Relaxed surfaces of Sr3La4O9 (Cc)

Miller indices refer to the conventional cell with roughly a = 11.9 Å, b = 7.3 Å, c = 13.5 Å, beta = 115.4°. A slab's termination, or an adsorbate's site, needn't be the most stable one. Unless it was free, the lattice is the bulk crystal's, which may come from another functional.

A (22-1) slab (24 La, 54 O and 18 Sr atoms), relaxed in RPBE with the first 32 atoms held:
96
Lattice="7.0689 0 0 -0.3062 24.713 0 0 0 24.6151" pbc="T T F"
O 1.485 6.578 10.973
O 4.877 15.515 10.978
O 5.415 8.47 11.12
O 1.872 13.668 11.164
O 1.955 20.437 11.405
O 5.754 1.903 11.462
O 5.672 19.851 11.721
O 2.368 2.297 11.79
Sr 4.114 0.046 11.907
La 0.33 21.998 11.967
La 0.961 4.329 12.112
La 4.373 17.761 12.14
La 4.478 10.508 12.208
La 0.925 11.583 12.156
O 5.715 12.765 12.23
Sr 3.722 6.949 12.327
O 2.205 9.347 12.257
Sr 0.122 15.172 12.294
La 4.509 3.468 12.642
La 0.18 7.97 12.596
La 3.669 14.149 12.646
Sr 0.831 18.587 12.688
Sr 0.538 0.774 12.772
O 2.492 16.363 12.845
Sr 3.863 21.353 12.755
O 6.08 5.718 12.853
O 2.133 23.254 13.142
O 5.769 23.432 13.135
O 6.525 10.189 13.531
O 2.721 4.901 13.552
O 2.927 11.902 13.598
O 6.052 17.08 13.642
O 0.099 1.027 8.238
O 3.304 3.432 8.226
O 6.532 18.599 8.238
O 3.296 20.994 8.218
O 0.117 8 8.488
O 3.709 14.297 8.509
O 3.9 7.601 8.672
O 0.377 14.628 8.712
La 5.46 9.286 8.824
Sr 1.971 12.667 8.809
La 6.01 16.558 8.92
La 2.665 5.42 8.971
O 3.909 0.315 9.147
Sr 5.447 2.572 9.063
Sr 1.591 19.445 9.122
La 6.035 23.841 9.119
O 0.069 21.704 9.159
La 2.518 22.859 9.168
La 1.955 1.847 9.308
La 5.178 20.198 9.287
Sr 1.992 8.909 9.639
Sr 5.539 13.169 9.622
O 0.606 4.088 9.652
Sr 6.2 6.137 9.719
La 2.482 15.818 9.662
O 3.782 17.899 9.694
O 0.375 11.032 9.919
O 3.962 11.002 9.907
O 4.4 22.572 10.484
O 4.193 4.962 10.64
O 0.561 17.023 10.561
O 0.777 24.126 10.564
O 6.898 3.199 14.089
O 3.218 18.891 14.09
O 4.009 1.512 14.335
O 0.229 20.642 14.315
O 4.137 7.954 14.909
O 0.763 7.665 14.967
La 2.473 9.701 15.055
Sr 6.005 12.444 15.075
O 0.663 14.419 15.13
O 4.277 14.549 15.051
La 2.704 16.743 15.245
Sr 2.073 2.805 15.31
La 6.417 5.358 15.292
Sr 5.376 19.391 15.298
O 0.789 0.541 15.356
O 4.035 21.546 15.374
La 2.633 23.886 15.394
La 6.188 23.022 15.45
La 5.665 1.88 15.835
Sr 2.853 6.004 15.779
La 6.228 16.128 15.788
La 1.903 20.324 15.786
Sr 6.035 9.262 15.873
O 4.588 4.116 16.016
O 4.228 10.949 16.048
Sr 2.509 12.886 15.96
O 0.824 17.911 15.997
O 0.858 11.036 16.072
O 1.023 4.633 16.478
O 4.469 17.433 16.474
O 1.163 22.361 16.468
O 4.66 24.491 16.459

A (22-1) slab (24 La, 54 O and 18 Sr atoms), relaxed in RPBE with the first 60 atoms held:
96
Lattice="7.0689 0 0 -0.3062 24.713 0 0 0 24.6151" pbc="T T F"
O 0.099 1.027 6.988
O 3.304 3.432 6.976
O 6.532 18.599 6.988
O 3.296 20.994 6.968
O 0.117 8 7.238
O 3.709 14.297 7.259
O 3.9 7.601 7.422
O 0.377 14.628 7.462
La 5.46 9.286 7.574
Sr 1.971 12.667 7.559
La 2.665 5.42 7.721
La 6.01 16.558 7.67
Sr 5.447 2.572 7.813
O 3.909 0.315 7.897
Sr 1.591 19.445 7.872
O 0.069 21.704 7.909
La 2.518 22.859 7.918
La 6.035 23.841 7.869
La 5.178 20.198 8.037
La 1.955 1.847 8.058
O 0.606 4.088 8.402
Sr 1.992 8.909 8.389
Sr 5.539 13.169 8.372
La 2.482 15.818 8.412
O 3.782 17.899 8.444
Sr 6.2 6.137 8.469
O 0.375 11.032 8.669
O 3.962 11.002 8.657
O 4.4 22.572 9.234
O 0.561 17.023 9.311
O 0.777 24.126 9.314
O 4.193 4.962 9.39
O 1.485 6.578 9.723
O 4.877 15.515 9.728
O 5.415 8.47 9.87
O 1.872 13.668 9.914
O 5.754 1.903 10.212
O 1.955 20.437 10.155
O 2.368 2.297 10.54
O 5.672 19.851 10.471
Sr 4.114 0.046 10.657
La 0.33 21.998 10.717
La 0.961 4.329 10.862
La 0.925 11.583 10.906
La 4.373 17.761 10.89
O 2.205 9.347 11.007
La 4.478 10.508 10.958
O 5.715 12.765 10.98
Sr 0.122 15.172 11.044
Sr 3.722 6.949 11.077
La 0.18 7.97 11.346
La 4.509 3.468 11.392
La 3.669 14.149 11.396
Sr 0.831 18.587 11.438
Sr 0.538 0.774 11.522
Sr 3.863 21.353 11.505
O 6.08 5.718 11.603
O 2.492 16.363 11.595
O 2.133 23.254 11.892
O 5.769 23.432 11.885
O 6.446 10.141 12.207
O 2.861 11.974 12.249
O 2.666 4.924 12.329
O 6.024 17.039 12.413
O 6.882 3.195 12.84
O 3.212 18.895 12.838
O 4.005 1.52 13.081
O 0.222 20.639 13.064
O 0.756 7.689 13.735
O 4.114 7.944 13.678
La 2.452 9.676 13.778
Sr 5.989 12.471 13.802
O 4.269 14.536 13.827
O 0.65 14.428 13.897
La 6.411 5.356 14.044
La 2.693 16.74 13.995
O 0.785 0.541 14.105
Sr 2.065 2.809 14.057
Sr 5.369 19.389 14.052
O 4.033 21.547 14.125
La 2.626 23.885 14.146
La 6.181 23.021 14.2
La 1.897 20.321 14.533
La 5.66 1.882 14.585
Sr 2.84 6 14.55
Sr 6.01 9.269 14.592
La 6.211 16.124 14.559
O 4.198 10.96 14.723
Sr 2.487 12.886 14.674
O 0.813 17.916 14.742
O 4.579 4.12 14.76
O 0.828 11.036 14.755
O 1.005 4.623 15.241
O 4.448 17.44 15.232
O 1.158 22.36 15.217
O 4.653 24.493 15.206

A (22-1) slab with H added as an adsorbate (1 H, 24 La, 54 O and 18 Sr atoms, net moment 0.9 μB), relaxed in RPBE with the first 60 atoms held:
97
Lattice="7.0689 0 0 -0.3062 24.713 0 0 0 24.6151" pbc="T T F"
O 1.023 4.633 6.887
O 4.469 17.433 6.891
O 1.163 22.361 6.897
O 4.66 24.491 6.906
O 4.588 4.116 7.349
O 4.228 10.949 7.317
O 0.858 11.036 7.293
Sr 2.509 12.886 7.406
O 0.824 17.911 7.368
La 5.665 1.88 7.53
Sr 6.035 9.262 7.492
Sr 2.853 6.004 7.586
La 6.228 16.128 7.577
La 1.903 20.324 7.579
La 6.188 23.022 7.915
O 0.789 0.541 8.009
O 4.035 21.546 7.991
La 2.633 23.886 7.971
Sr 2.073 2.805 8.055
La 6.417 5.358 8.073
La 2.704 16.743 8.12
Sr 5.376 19.391 8.067
O 0.663 14.419 8.235
La 2.473 9.701 8.31
Sr 6.005 12.444 8.29
O 4.277 14.549 8.314
O 0.763 7.665 8.398
O 4.137 7.954 8.457
O 4.009 1.512 9.03
O 0.229 20.642 9.05
O 6.898 3.199 9.276
O 3.218 18.891 9.275
O 6.052 17.08 9.723
O 2.721 4.901 9.813
O 6.525 10.189 9.834
O 2.927 11.902 9.767
O 2.133 23.254 10.224
O 5.769 23.432 10.23
O 6.08 5.718 10.512
O 2.492 16.363 10.52
Sr 0.538 0.774 10.593
Sr 3.863 21.353 10.611
La 4.509 3.468 10.723
La 3.669 14.149 10.719
Sr 0.831 18.587 10.677
La 0.18 7.97 10.769
Sr 3.722 6.949 11.038
O 2.205 9.347 11.109
O 5.715 12.765 11.135
Sr 0.122 15.172 11.071
La 4.478 10.508 11.157
La 0.925 11.583 11.209
La 4.373 17.761 11.225
La 0.961 4.329 11.253
La 0.33 21.998 11.398
Sr 4.114 0.046 11.458
O 2.368 2.297 11.575
O 5.672 19.851 11.645
O 5.754 1.903 11.903
O 1.955 20.437 11.96
O 1.878 13.719 12.123
O 5.409 8.502 12.154
O 4.972 15.576 12.188
O 1.447 6.591 12.306
O 4.171 4.909 12.73
O 0.769 24.058 12.823
O 4.406 22.478 12.916
O 0.482 17.219 12.956
O 4.009 11.06 13.433
O 0.497 11.121 13.452
Sr 6.165 6.162 13.561
La 2.353 15.779 13.634
O 0.596 4.073 13.712
O 3.795 17.888 13.678
Sr 1.925 8.956 13.771
Sr 5.722 12.948 13.79
La 5.12 20.241 13.983
La 1.959 1.864 14.054
O 3.918 0.239 14.207
Sr 1.575 19.385 14.204
La 2.492 22.839 14.192
Sr 5.463 2.627 14.285
O 0.008 21.638 14.259
La 6.012 23.851 14.276
La 2.638 5.421 14.375
La 5.836 16.36 14.375
O 3.871 7.526 14.604
La 5.36 9.248 14.649
Sr 2.243 12.551 14.616
O 0.389 14.705 14.555
O 3.906 14.511 14.708
O 0.039 7.978 14.825
O 0.086 1.026 15.112
O 3.285 3.404 15.129
O 3.272 20.926 15.11
O 6.535 18.554 15.496
H 6.411 18.755 16.437

A (22-1) slab with H added as an adsorbate (1 H, 24 La, 54 O and 18 Sr atoms), relaxed in RPBE with the first 60 atoms held:
97
Lattice="7.0689 0 0 -0.3062 24.713 0 0 0 24.6151" pbc="T T F"
O 0.099 1.027 6.988
O 3.304 3.432 6.976
O 6.532 18.599 6.988
O 3.296 20.994 6.968
O 0.117 8 7.238
O 3.709 14.297 7.259
O 3.9 7.601 7.422
O 0.377 14.628 7.462
La 5.46 9.286 7.574
Sr 1.971 12.667 7.559
La 2.665 5.42 7.721
La 6.01 16.558 7.67
Sr 5.447 2.572 7.813
O 3.909 0.315 7.897
Sr 1.591 19.445 7.872
O 0.069 21.704 7.909
La 2.518 22.859 7.918
La 6.035 23.841 7.869
La 5.178 20.198 8.037
La 1.955 1.847 8.058
O 0.606 4.088 8.402
Sr 1.992 8.909 8.389
Sr 5.539 13.169 8.372
La 2.482 15.818 8.412
O 3.782 17.899 8.444
Sr 6.2 6.137 8.469
O 0.375 11.032 8.669
O 3.962 11.002 8.657
O 4.4 22.572 9.234
O 0.561 17.023 9.311
O 0.777 24.126 9.314
O 4.193 4.962 9.39
O 1.485 6.578 9.723
O 4.877 15.515 9.728
O 5.415 8.47 9.87
O 1.872 13.668 9.914
O 5.754 1.903 10.212
O 1.955 20.437 10.155
O 2.368 2.297 10.54
O 5.672 19.851 10.471
Sr 4.114 0.046 10.657
La 0.33 21.998 10.717
La 0.961 4.329 10.862
La 0.925 11.583 10.906
La 4.373 17.761 10.89
O 2.205 9.347 11.007
La 4.478 10.508 10.958
O 5.715 12.765 10.98
Sr 0.122 15.172 11.044
Sr 3.722 6.949 11.077
La 0.18 7.97 11.346
La 4.509 3.468 11.392
La 3.669 14.149 11.396
Sr 0.831 18.587 11.438
Sr 0.538 0.774 11.522
Sr 3.863 21.353 11.505
O 6.08 5.718 11.603
O 2.492 16.363 11.595
O 2.133 23.254 11.892
O 5.769 23.432 11.885
O 6.463 10.123 12.192
O 2.867 11.977 12.248
O 2.635 4.891 12.377
O 6.015 17.046 12.415
O 3.195 18.916 12.841
O 6.944 3.27 12.903
O 4.064 1.543 13.058
O 0.208 20.667 13.071
O 4.142 7.875 13.554
O 0.702 7.534 13.718
La 2.47 9.7 13.786
Sr 5.996 12.429 13.786
O 4.273 14.539 13.827
O 0.663 14.439 13.873
Sr 2.163 2.806 14
La 6.336 5.419 13.958
La 2.667 16.73 13.995
Sr 5.375 19.36 14.045
O 0.817 0.595 14.089
O 4.049 21.566 14.125
La 6.18 22.978 14.185
La 2.637 23.861 14.153
La 1.893 20.299 14.527
La 5.724 1.865 14.582
Sr 2.847 6.105 14.581
La 6.184 16.092 14.561
O 4.584 4.163 14.66
Sr 5.997 9.205 14.681
O 4.204 10.921 14.671
O 0.839 11.026 14.707
Sr 2.48 12.906 14.687
O 0.795 17.948 14.713
O 4.433 17.432 15.211
O 1.169 22.366 15.208
O 4.68 24.502 15.183
O 1.034 4.471 15.507
H 0.908 4.613 16.458

A (22-1) slab (24 La, 54 O and 18 Sr atoms), relaxed in RPBE with the first 60 atoms held:
96
Lattice="7.0689 0 0 -0.3062 24.713 0 0 0 24.6151" pbc="T T F"
O 1.023 4.633 6.887
O 4.469 17.433 6.891
O 1.163 22.361 6.897
O 4.66 24.491 6.906
O 4.588 4.116 7.349
O 4.228 10.949 7.317
O 0.858 11.036 7.293
Sr 2.509 12.886 7.406
O 0.824 17.911 7.368
La 5.665 1.88 7.53
Sr 6.035 9.262 7.492
Sr 2.853 6.004 7.586
La 6.228 16.128 7.577
La 1.903 20.324 7.579
La 6.188 23.022 7.915
O 0.789 0.541 8.009
O 4.035 21.546 7.991
La 2.633 23.886 7.971
Sr 2.073 2.805 8.055
La 6.417 5.358 8.073
La 2.704 16.743 8.12
Sr 5.376 19.391 8.067
O 0.663 14.419 8.235
La 2.473 9.701 8.31
Sr 6.005 12.444 8.29
O 4.277 14.549 8.314
O 0.763 7.665 8.398
O 4.137 7.954 8.457
O 4.009 1.512 9.03
O 0.229 20.642 9.05
O 6.898 3.199 9.276
O 3.218 18.891 9.275
O 6.052 17.08 9.723
O 2.721 4.901 9.813
O 6.525 10.189 9.834
O 2.927 11.902 9.767
O 2.133 23.254 10.224
O 5.769 23.432 10.23
O 6.08 5.718 10.512
O 2.492 16.363 10.52
Sr 0.538 0.774 10.593
Sr 3.863 21.353 10.611
La 4.509 3.468 10.723
La 3.669 14.149 10.719
Sr 0.831 18.587 10.677
La 0.18 7.97 10.769
Sr 3.722 6.949 11.038
O 2.205 9.347 11.109
O 5.715 12.765 11.135
Sr 0.122 15.172 11.071
La 4.478 10.508 11.157
La 0.925 11.583 11.209
La 4.373 17.761 11.225
La 0.961 4.329 11.253
La 0.33 21.998 11.398
Sr 4.114 0.046 11.458
O 2.368 2.297 11.575
O 5.672 19.851 11.645
O 5.754 1.903 11.903
O 1.955 20.437 11.96
O 1.863 13.644 12.116
O 5.409 8.524 12.169
O 4.908 15.485 12.241
O 1.457 6.634 12.288
O 4.169 4.958 12.723
O 0.552 17.051 12.804
O 0.78 24.128 12.808
O 4.399 22.574 12.886
O 0.357 11.041 13.489
O 3.946 11.006 13.501
Sr 6.178 6.149 13.617
O 0.602 4.121 13.709
Sr 2.016 8.919 13.702
Sr 5.579 13.148 13.712
La 2.456 15.812 13.657
O 3.79 17.861 13.668
La 1.959 1.845 14.053
La 5.177 20.2 14.075
O 3.904 0.315 14.222
Sr 1.582 19.429 14.235
O 0.063 21.705 14.21
La 2.512 22.853 14.197
La 6.031 23.849 14.244
Sr 5.447 2.589 14.299
La 2.652 5.424 14.386
La 5.99 16.555 14.417
La 5.49 9.3 14.509
Sr 2.019 12.651 14.531
O 3.934 7.588 14.631
O 0.404 14.638 14.602
O 0.137 7.989 14.835
O 3.739 14.321 14.786
O 0.095 1.043 15.119
O 3.296 3.446 15.138
O 6.517 18.586 15.123
O 3.287 20.978 15.139

A (201) slab (24 La, 54 O and 18 Sr atoms), relaxed in r2SCAN with the first 36 atoms held:
96
Lattice="7.2757 0 0 -3.6379 16.7794 0 0 0 28.9631" pbc="T T F"
O 1.338 15.185 12.083
O 3.821 3.035 12.396
La -0.915 14.364 12.536
O 1.95 7.481 12.618
La 4.581 0.769 12.802
O -0.448 12.038 12.958
O -1.264 16.745 13.04
Sr -0.48 6.378 13.292
O -0.995 8.831 13.408
Sr 1.157 10.018 13.421
La 1.355 2.338 13.573
O 6.762 0.629 13.71
O -0.587 3.878 13.766
La 4.646 11.502 13.932
O 2.515 12.428 13.855
Sr 3.032 14.907 14.117
O 2.299 4.757 14.214
O 3.455 9.386 14.527
La 4.553 3.936 14.667
O -1.95 13.833 14.749
La 2.694 7.12 14.933
O 4.086 1.61 15.089
O 4.902 6.318 15.172
Sr 0.48 12.729 15.423
O 0.995 15.183 15.539
Sr -1.157 16.37 15.552
La -1.355 8.69 15.705
O 0.514 6.981 15.842
O 0.587 10.23 15.898
O 1.123 2 15.987
La 6.268 1.074 16.064
Sr 0.605 4.479 16.249
O -2.299 11.108 16.345
O 3.821 15.738 16.659
La 2.723 10.288 16.798
O 5.588 3.405 16.88
O 1.244 2.535 8.048
La 6.609 1.664 8.36
O -0.351 6.829 8.401
La 0.887 4.887 8.554
O 6.062 3.891 8.827
O 3.1 16.106 8.795
Sr -2.434 14.425 9.085
La 4.768 6.337 9.21
Sr 3.402 10.085 9.284
O 3.538 12.469 9.307
O 2.808 7.756 9.443
O 3.059 4.667 9.525
Sr 2.936 2.186 9.841
La 1.002 15.588 9.76
O -1.055 16.444 9.803
O -1.617 9.111 9.997
La 0.617 7.969 10.239
O -0.196 13.47 10.155
O 5.315 1.153 10.444
O 1.239 10.375 10.741
La -0.942 11.271 10.686
O 0.484 5.589 10.861
Sr 0.463 0.02 11.25
O 0.944 2.411 11.282
Sr 6.076 3.668 11.278
La 2.464 12.688 11.308
O 4.836 6.129 11.552
O -3.033 14.317 11.613
O 4.118 10.963 11.701
La 2.602 5.201 11.79
Sr 4.23 8.514 12.073
La -2.707 13.473 17.024
O 3.223 7.993 17.185
O 2.32 12.654 17.359
Sr 3.155 2.242 17.461
O 2.72 4.656 17.598
Sr 4.732 6.083 17.765
La 1.331 14.965 17.882
O -0.57 13.33 17.964
O -0.602 16.615 18.062
O -1.156 8.376 18.211
La 1.082 7.418 18.329
Sr -0.528 10.821 18.316
O 5.862 0.706 18.582
O 0.017 5.272 18.841
O 1.843 9.923 19.021
La -2.788 16.632 19.028
La 6.237 3.101 19.118
O 4.056 14.271 19.216
O 1.122 2.325 19.375
Sr 4.055 8.891 19.642
La 2.288 4.43 19.823
O 2.907 6.681 19.799
Sr 2.661 12.359 19.815
O -2.373 11.345 19.898
O 4.101 2.917 19.974
O 0.996 14.388 20.153
Sr 4.03 0.347 20.345
La -1.208 13.745 20.317
O -1.557 15.915 20.865

A (201) slab (40 La, 90 O and 30 Sr atoms), relaxed in r2SCAN with the first 64 atoms held:
160
Lattice="7.2757 0 0 -3.6379 16.7794 0 0 0 37.4886" pbc="T T F"
O 3.455 9.386 14.527
La 4.553 3.936 14.667
O -1.95 13.833 14.749
La 2.694 7.12 14.933
O 4.086 1.61 15.089
O 4.902 6.318 15.172
Sr 0.48 12.729 15.423
O 0.995 15.183 15.539
Sr -1.157 16.37 15.552
La -1.355 8.69 15.705
O 0.514 6.981 15.842
O 0.587 10.23 15.898
O 1.123 2 15.987
La 6.268 1.074 16.064
Sr 0.605 4.479 16.249
O -2.299 11.108 16.345
O 3.821 15.738 16.659
La 2.723 10.288 16.798
O 5.588 3.405 16.88
La -2.694 13.472 17.064
O 3.19 7.962 17.22
O 2.374 12.669 17.303
Sr 3.158 2.301 17.555
O 2.643 4.755 17.67
Sr 4.795 5.942 17.684
La 1.355 15.041 17.836
O -0.514 13.332 17.973
O -0.587 16.581 18.029
O -1.123 8.352 18.118
La 1.008 7.426 18.195
Sr -0.605 10.831 18.38
O 5.937 0.681 18.477
O -0.183 5.31 18.79
La -2.723 16.639 18.93
O 1.688 9.756 19.012
La 6.332 3.044 19.196
O 1.264 2.241 19.434
O 4.086 14.313 19.352
Sr 4.118 8.653 19.686
O 4.633 11.106 19.802
Sr 2.481 12.293 19.815
La 2.283 4.614 19.967
O 4.152 2.905 20.104
O 4.224 6.153 20.16
O 1.123 14.703 20.249
La -1.008 13.777 20.326
Sr 4.243 0.403 20.512
O 1.338 7.032 20.608
O 0.183 11.662 20.921
La -0.915 6.211 21.061
O -1.688 16.108 21.143
La 0.943 9.395 21.327
O -0.448 3.885 21.483
O -1.264 8.593 21.566
Sr 3.158 15.004 21.817
O 6.281 0.679 21.933
Sr 1.157 1.866 21.946
La -2.283 10.965 22.099
O 3.124 9.256 22.236
O 3.051 12.505 22.292
O 2.515 4.275 22.381
La 4.646 3.35 22.458
Sr 3.032 6.754 22.643
O -1.338 13.384 22.74
O 1.296 2.589 8.033
La 6.678 1.701 8.408
O -0.346 6.858 8.386
La 0.94 4.94 8.544
O 6.115 3.937 8.815
O 3.151 16.098 8.805
Sr -2.335 14.469 9.072
La 4.785 6.319 9.189
Sr 3.385 9.975 9.231
O 3.994 12.301 9.338
O 2.765 7.662 9.389
O 3.097 4.646 9.547
La 1.038 15.651 9.734
Sr 2.922 2.189 9.847
O -1.05 16.461 9.843
O -1.664 9.075 10.005
La 0.572 8 10.221
O -0.066 13.509 10.155
O 5.302 1.217 10.408
O 1.219 10.403 10.596
La -1.064 11.337 10.587
O 0.515 5.594 10.854
La 2.553 12.644 11.22
O 0.912 2.377 11.266
Sr 6.073 3.694 11.263
Sr -3.182 16.756 11.315
O 4.867 6.117 11.534
O -2.922 14.258 11.594
O 4.046 10.893 11.746
La 2.631 5.24 11.776
O 1.459 15.293 12.003
Sr 4.297 8.489 12.112
O 3.775 3.057 12.418
La -0.798 14.367 12.511
O 1.932 7.508 12.635
La 4.564 0.825 12.789
O -0.536 11.976 12.846
O -1.244 16.704 13.081
Sr -0.376 6.355 13.301
Sr 1.18 10.009 13.29
O -0.938 8.768 13.417
La 1.352 2.388 13.562
O 6.755 0.624 13.705
O 2.46 12.474 13.699
O -0.595 3.87 13.768
La 4.622 11.517 13.946
Sr 3.037 14.892 14.089
O 2.258 4.768 14.23
O 3.447 1.232 22.989
La 0.923 12.566 23.233
O 5.337 5.699 23.252
La -0.926 15.751 23.478
O 0.458 10.231 23.644
O 1.314 14.936 23.785
Sr 0.445 4.604 23.91
O 0.998 7.013 24.065
Sr -1.161 8.193 24.091
La 5.933 0.53 24.272
O 0.534 2.103 24.398
O 4.769 10.607 24.488
O -3.05 15.648 24.52
La 2.655 9.643 24.611
Sr 4.275 13.118 24.802
O 4.988 2.928 24.881
La 2.696 2.173 25.249
O 3.819 7.616 25.155
O 2.026 12.004 25.441
La 4.56 5.329 25.539
O -0.347 16.677 25.69
O 2.319 4.501 25.869
Sr -0.469 10.848 25.983
O -0.864 13.267 26.104
Sr 1.126 14.722 26.331
La 1.32 6.796 26.421
O -0.587 5.192 26.453
O -0.589 8.448 26.598
O 6.164 0.25 26.764
Sr -0.498 2.7 26.828
La -2.515 16.081 26.882
O 2.24 9.304 27.162
O 3.715 13.894 27.402
O 1.873 1.796 27.507
La 4.499 8.475 27.577
O 4.048 6.121 27.718
La 2.63 11.722 27.66
O 4.8 10.94 27.89
Sr 4.099 0.776 28.122
Sr 2.671 4.189 28.334
La -1.318 13.063 28.336
O -0.648 15.31 28.298
O 4.947 3.227 28.439
O 0.486 11.537 28.508
O 0.999 6.132 28.672
La 6.06 5.571 28.845
Sr 0.39 9.001 28.878
O -1.546 7.751 29.402

A (11-2) slab (24 La, 54 O and 18 Sr atoms), relaxed in r2SCAN with the first 40 atoms held:
96
Lattice="6.9297 0 0 -1.3703 15.3396 0 0 0 30.2246" pbc="T T F"
La 6.479 4.621 12.245
O 0.476 2.376 12.528
O 4.936 6.535 12.458
Sr -0.203 15.001 12.613
La 3.267 14.05 12.716
O 4.243 3.725 12.914
O 3.75 11.585 13.16
Sr 0.986 7.832 13.259
O 1.609 5.187 13.443
O 3.507 0.788 13.526
Sr 4.41 8.906 13.549
La 2.261 2.853 14.005
O 1.394 13.324 14.046
O 0.788 10.261 14.346
O 4.909 14.442 14.306
Sr 5.731 1.867 14.364
Sr -0.921 12.142 14.382
La 4.404 5.684 14.937
O 2.842 7.566 15.042
O 6.21 7.384 15.096
La 2.566 11.507 15.275
O 6.088 4.132 15.359
O 1.106 1.262 15.552
O 4.594 10.218 15.798
La 1.625 15.033 15.785
Sr 0.978 5.679 15.939
O 2.801 3.91 16.047
La -0.119 9.219 16.38
O 4.706 1.067 16.553
O -0.482 12.839 16.698
O 3.07 13.302 16.732
La 5.141 14.766 16.759
La 3.368 8.413 17.141
O 4.295 6.168 17.424
O 1.826 10.327 17.353
Sr 4.987 3.454 17.509
La 1.527 2.503 17.611
O 1.133 7.517 17.81
O 2.01 0.038 18.056
Sr 4.806 11.624 18.155
La -0.6 10.26 7.968
O 0.176 7.895 8.388
O -0.835 15.241 8.505
Sr 4.426 3.845 8.553
O 5.407 12.276 8.73
O 5.14 1.618 8.881
Sr 1.087 5.539 8.889
La 4.111 14.577 8.982
O 4.635 9.478 9.172
O 3.556 6.341 9.4
O 0.959 10.721 9.41
Sr 2.325 8.592 9.469
Sr 0.532 13.475 9.55
La 0.607 1.755 9.927
O 2.491 3.571 9.931
O 6.248 4.217 9.944
La 5.665 7.652 10.291
O 2.84 12.893 10.625
O 2.325 0.31 10.667
La 4.658 11.303 10.831
O 0.839 6.497 11.02
O 5.971 0.047 11.127
Sr 4.069 1.774 11.114
La 3.027 5.427 11.525
O -0.504 12.608 11.706
O 2.664 9.106 11.779
O -0.739 9.424 11.795
La 1.255 10.991 11.885
O 0.397 4.57 18.396
O 5.379 9.048 18.378
Sr 1.284 12.772 18.409
O 6.601 1.725 18.879
La 6.048 6.526 18.998
O 3.166 2.943 19.141
Sr 2.597 5.674 19.243
Sr 4.336 0.719 19.303
O 4.595 14.075 19.302
La 1.254 9.479 19.752
O -0.331 11.41 20
O 3.174 11.216 20.076
O 4.906 4.874 20.371
O 2.92 7.933 20.353
La -0.432 15.332 20.361
La -0.156 3.405 20.675
Sr 4.793 9.346 20.735
O 1.605 13.939 20.699
O -0.242 7.85 20.76
La 3.786 13.131 21.143
O 1.537 1.862 21.411
O 5.096 1.892 21.368
O 1.596 5.011 21.442
La 3.345 3.293 21.504
La 0.551 12.109 21.951
O -1.17 13.588 22.105
Sr 1.456 7.319 22.209
O 1.136 9.972 22.197
